Relaxed structures from a DFT study of Al(N(CH3)2)F2 adsorbed on Al/Co-terminated CoAl(110)

They can include metastable forms and reference structures, such as a clean host or a free molecule. Learned potentials proposed many of the starting structures, and made any amorphous part.

A slab (Al33C2Co32F2H6N), relaxed in rev-vdW-DF2 with the first 32 atoms held:
76
Lattice="9.8332 0 0 -3.2777 9.2708 0 0 0 22.5" pbc="T T F"
Al 0 0 6
Co 2.458 0 6
Al 4.917 0 6
Co 7.375 0 6
Co -0.819 2.318 6
Al 1.639 2.318 6
Co 4.097 2.318 6
Al 6.555 2.318 6
Al -1.639 4.635 6
Co 0.819 4.635 6
Al 3.278 4.635 6
Co 5.736 4.635 6
Co -2.458 6.953 6
Al 0 6.953 6
Co 2.458 6.953 6
Al 4.917 6.953 6
Co 0.819 1.159 8.007
Al 3.278 1.159 8.007
Co 5.736 1.159 8.007
Al 8.194 1.159 8.007
Al 0 3.477 8.007
Co 2.458 3.477 8.007
Al 4.917 3.477 8.007
Co 7.375 3.477 8.007
Co -0.819 5.794 8.007
Al 1.639 5.794 8.007
Co 4.097 5.794 8.007
Al 6.555 5.794 8.007
Al -1.639 8.112 8.007
Co 0.819 8.112 8.007
Al 3.278 8.112 8.007
Co 5.736 8.112 8.007
Co 2.463 0.011 10.017
Al 4.922 -0.001 10.017
Co 7.379 0.002 9.995
Co 4.074 2.319 10.036
Al 6.558 2.324 9.995
Co 9.014 2.311 9.98
Co 0.832 4.625 10.002
Co 5.727 4.642 9.992
Al 8.187 4.635 10.01
Co 2.468 6.949 9.982
Al -0.005 6.952 9.99
Al 4.919 6.959 10.012
Co 7.372 6.954 9.996
Al 6.555 9.267 10.013
Al 1.651 2.327 10.067
Al 3.273 4.626 10.059
Co 5.777 1.189 11.91
Co 7.353 3.466 11.926
Co -0.808 5.808 11.916
Co 4.123 5.831 11.944
Co 0.82 8.059 11.9
Co 5.731 8.112 11.941
Co 0.815 1.167 11.964
Al -0.054 3.46 12.051
Al 4.92 3.488 12.088
Al 1.651 5.805 12.07
Al 6.578 5.793 12.139
Al -1.653 8.126 12.139
Al 3.271 8.137 12.13
Al 3.343 1.082 12.248
Al 8.224 1.164 12.178
Co 2.435 3.505 12.191
F 3.148 0.965 14.171
Al 1.528 1.79 14.162
N 2.253 3.568 14.284
H 0.273 4.373 14.501
H 4.287 3.029 14.671
H 1.583 5.553 14.77
C 1.289 4.495 14.912
H 3.919 4.773 14.855
C 3.531 3.75 15.008
F 0.682 1.432 15.562
H 1.236 4.299 15.998
H 3.375 3.595 16.091

A slab (Al33C2Co32F2H6N), relaxed in rev-vdW-DF2 with the first 32 atoms held:
76
Lattice="9.8332 0 0 -3.2777 9.2708 0 0 0 22.5" pbc="T T F"
Al 0 0 6
Co 2.458 0 6
Al 4.917 0 6
Co 7.375 0 6
Co -0.819 2.318 6
Al 1.639 2.318 6
Co 4.097 2.318 6
Al 6.555 2.318 6
Al -1.639 4.635 6
Co 0.819 4.635 6
Al 3.278 4.635 6
Co 5.736 4.635 6
Co -2.458 6.953 6
Al 0 6.953 6
Co 2.458 6.953 6
Al 4.917 6.953 6
Co 0.819 1.159 8.007
Al 3.278 1.159 8.007
Co 5.736 1.159 8.007
Al 8.194 1.159 8.007
Al 0 3.477 8.007
Co 2.458 3.477 8.007
Al 4.917 3.477 8.007
Co 7.375 3.477 8.007
Co -0.819 5.794 8.007
Al 1.639 5.794 8.007
Co 4.097 5.794 8.007
Al 6.555 5.794 8.007
Al -1.639 8.112 8.007
Co 0.819 8.112 8.007
Al 3.278 8.112 8.007
Co 5.736 8.112 8.007
Al 0.009 0.006 10.012
Al 4.918 0.003 10.006
Al 1.64 2.321 10.008
Co 4.094 2.322 9.992
Al 6.552 2.313 10.005
Co 9.012 2.318 9.996
Co 0.821 4.635 9.988
Al 3.275 4.634 10.009
Co 5.739 4.639 10.026
Al 8.189 4.636 10.012
Al 4.915 6.942 10.007
Al 0 6.959 10.012
Co 2.46 6.955 9.995
Co -0.828 9.262 10.032
Co 4.099 9.268 9.987
Co -2.457 6.959 10.05
Co 0.818 1.186 11.923
Co 5.739 1.155 11.927
Co 7.366 3.449 11.923
Co 2.448 3.487 11.934
Co -0.827 5.808 11.908
Co 4.073 5.787 11.92
Co 0.834 8.128 11.923
Co 5.729 8.11 11.917
Al 8.192 1.125 12.147
Al 3.29 1.171 12.107
Al -0.015 3.493 12.118
Al 4.904 3.461 12.13
Al 1.627 5.805 12.123
Al 3.303 8.123 12.156
Al 6.553 5.762 12.3
Al -1.625 8.131 12.456
F 6.317 5.938 14.224
Al 6.053 7.736 14.227
H 0.893 1.028 14.444
N -1.907 8.221 14.477
H -1.131 6.277 14.868
C 1.495 0.312 15.036
H 2.544 0.659 15.014
H -0.015 7.618 15.247
C -1.071 7.296 15.276
F 5.127 8.178 15.548
H 1.136 0.34 16.08
H -1.404 7.277 16.328

A slab (Al33C2Co32F2H6N), relaxed in rev-vdW-DF2 with the first 32 atoms held:
76
Lattice="9.8332 0 0 -3.2777 9.2708 0 0 0 22.5" pbc="T T F"
Al 0 0 6
Co 2.458 0 6
Al 4.917 0 6
Co 7.375 0 6
Co -0.819 2.318 6
Al 1.639 2.318 6
Co 4.097 2.318 6
Al 6.555 2.318 6
Al -1.639 4.635 6
Co 0.819 4.635 6
Al 3.278 4.635 6
Co 5.736 4.635 6
Co -2.458 6.953 6
Al 0 6.953 6
Co 2.458 6.953 6
Al 4.917 6.953 6
Co 0.819 1.159 8.007
Al 3.278 1.159 8.007
Co 5.736 1.159 8.007
Al 8.194 1.159 8.007
Al 0 3.477 8.007
Co 2.458 3.477 8.007
Al 4.917 3.477 8.007
Co 7.375 3.477 8.007
Co -0.819 5.794 8.007
Al 1.639 5.794 8.007
Co 4.097 5.794 8.007
Al 6.555 5.794 8.007
Al -1.639 8.112 8.007
Co 0.819 8.112 8.007
Al 3.278 8.112 8.007
Co 5.736 8.112 8.007
Al 4.93 0.02 9.978
Co 7.375 0.001 10.001
Al 1.637 2.315 10.017
Co 4.097 2.321 10.002
Al 6.556 2.318 10.023
Co 9.01 2.316 9.994
Co 0.827 4.642 10.02
Al 3.275 4.638 10.011
Co 5.735 4.63 9.993
Al 8.189 4.628 9.995
Al -0.003 6.948 10.024
Co 2.451 6.948 10.009
Co -2.451 6.964 10.024
Al 4.915 6.951 10.015
Al -3.276 9.268 10.011
Co -0.824 9.258 10.013
Co 0.817 1.125 11.926
Co 5.728 1.148 11.936
Co 2.458 3.5 11.935
Co 7.383 3.486 11.937
Co -0.847 5.758 11.896
Co 4.072 5.783 11.927
Co 5.755 8.118 11.933
Co 0.85 8.16 11.889
Al 3.26 1.154 12.116
Al 8.189 1.159 12.134
Al 0.012 3.451 12.124
Al 4.92 3.474 12.137
Al 6.527 5.798 12.107
Al 3.278 8.093 12.133
Al 1.624 5.819 12.399
Al -1.609 8.098 12.516
Al 0.708 7.878 14.211
F 1.266 6.144 14.294
N -1.218 7.923 14.52
H -1.416 5.802 14.621
H 2.022 0.76 14.855
H 6.97 6.71 15.144
C -1.758 6.702 15.158
C -1.649 9.106 15.305
H -2.75 9.178 15.317
F 1.467 8.661 15.484
H -1.425 6.633 16.208
H -1.277 9.04 16.34

A slab (Al33C2Co32F2H6N), relaxed in rev-vdW-DF2 with the first 32 atoms held:
76
Lattice="9.8332 0 0 -3.2777 9.2708 0 0 0 22.5" pbc="T T F"
Al 0 0 6
Co 2.458 0 6
Al 4.917 0 6
Co 7.375 0 6
Co -0.819 2.318 6
Al 1.639 2.318 6
Co 4.097 2.318 6
Al 6.555 2.318 6
Al -1.639 4.635 6
Co 0.819 4.635 6
Al 3.278 4.635 6
Co 5.736 4.635 6
Co -2.458 6.953 6
Al 0 6.953 6
Co 2.458 6.953 6
Al 4.917 6.953 6
Co 0.819 1.159 8.007
Al 3.278 1.159 8.007
Co 5.736 1.159 8.007
Al 8.194 1.159 8.007
Al 0 3.477 8.007
Co 2.458 3.477 8.007
Al 4.917 3.477 8.007
Co 7.375 3.477 8.007
Co -0.819 5.794 8.007
Al 1.639 5.794 8.007
Co 4.097 5.794 8.007
Al 6.555 5.794 8.007
Al -1.639 8.112 8.007
Co 0.819 8.112 8.007
Al 3.278 8.112 8.007
Co 5.736 8.112 8.007
Co -0.811 2.326 10.017
Co 4.083 2.326 10.002
Al 6.556 2.313 9.99
Co 0.829 4.614 10.036
Co 5.728 4.643 9.982
Al 8.192 4.64 10.017
Co 2.468 6.947 9.992
Co -2.458 6.958 9.995
Al 0.005 6.958 9.995
Al 4.921 6.957 10.012
Co -0.826 9.269 9.98
Al 1.641 9.264 10.01
Co 4.099 9.269 9.996
Al 6.552 9.269 10.013
Al 1.644 2.332 10.067
Al 3.27 4.629 10.059
Co 5.745 1.174 11.916
Co 7.325 3.46 11.9
Co -0.806 5.843 11.91
Co 4.123 5.832 11.944
Co 0.817 8.088 11.926
Co 5.737 8.108 11.941
Co 0.829 1.158 11.964
Al 3.28 1.103 12.051
Al 8.212 1.15 12.14
Al 4.923 3.492 12.07
Al 1.648 5.801 12.087
Al 6.581 5.796 12.13
Al 3.27 8.133 12.139
Al -0.094 3.512 12.248
Co 2.493 3.465 12.191
Al -1.644 8.142 12.179
Al 1.182 2.039 14.162
F -0.138 3.289 14.171
N 2.614 3.318 14.283
H 4.04 1.726 14.502
H 1.422 5.053 14.668
H 4.71 3.358 14.769
H 3.19 5.295 14.846
C 3.812 2.724 14.912
C 2.358 4.586 15.003
F 1.129 1.122 15.562
H 3.645 2.61 15.998
H 2.267 4.391 16.088

A slab (Al33C2Co32F2H6N), relaxed in rev-vdW-DF2 with the first 32 atoms held:
76
Lattice="9.8332 0 0 -3.2777 9.2708 0 0 0 22.5" pbc="T T F"
Al 0 0 6
Co 2.458 0 6
Al 4.917 0 6
Co 7.375 0 6
Co -0.819 2.318 6
Al 1.639 2.318 6
Co 4.097 2.318 6
Al 6.555 2.318 6
Al -1.639 4.635 6
Co 0.819 4.635 6
Al 3.278 4.635 6
Co 5.736 4.635 6
Co -2.458 6.953 6
Al 0 6.953 6
Co 2.458 6.953 6
Al 4.917 6.953 6
Co 0.819 1.159 8.007
Al 3.278 1.159 8.007
Co 5.736 1.159 8.007
Al 8.194 1.159 8.007
Al 0 3.477 8.007
Co 2.458 3.477 8.007
Al 4.917 3.477 8.007
Co 7.375 3.477 8.007
Co -0.819 5.794 8.007
Al 1.639 5.794 8.007
Co 4.097 5.794 8.007
Al 6.555 5.794 8.007
Al -1.639 8.112 8.007
Co 0.819 8.112 8.007
Al 3.278 8.112 8.007
Co 5.736 8.112 8.007
Al 4.915 0.004 10.015
Al 1.641 2.317 9.992
Co 4.099 2.319 9.998
Al 6.553 2.313 10.011
Co 9.004 2.322 9.986
Al -1.638 4.643 10.039
Co 0.816 4.641 10.003
Al 3.285 4.635 10.013
Co 5.741 4.628 9.994
Al 4.918 6.949 9.997
Co -2.438 6.961 10.042
Al -0.006 6.951 10.035
Co 2.462 6.96 9.981
Co -0.829 9.259 10.02
Co 4.09 9.27 9.997
Al 6.552 9.27 10.024
Co 0.817 1.201 11.905
Co 5.739 1.165 11.943
Co 7.354 3.449 11.938
Co 2.439 3.465 11.923
Co 4.119 5.81 11.926
Co 5.69 8.09 11.918
Co -0.823 5.829 12.013
Co 0.8 8.091 11.957
Al 3.286 1.136 12.115
Al 8.198 1.141 12.129
Al -0.013 3.475 12.097
Al 4.894 3.481 12.141
Al 1.696 5.803 12.069
Al 6.552 5.786 12.104
Al 3.231 8.107 12.176
Al -1.715 8.2 12.462
F -0.217 5.696 14.153
Al 0.266 7.395 14.214
N -1.5 8.158 14.491
H 2.597 0.849 14.712
H 7.357 6.288 14.801
H 0.845 0.738 15.029
C 1.81 0.212 15.146
H 6.339 7.725 15.12
C -2.476 7.308 15.21
F 1.265 7.678 15.53
H 2.03 0.098 16.221
H -2.215 7.245 16.28
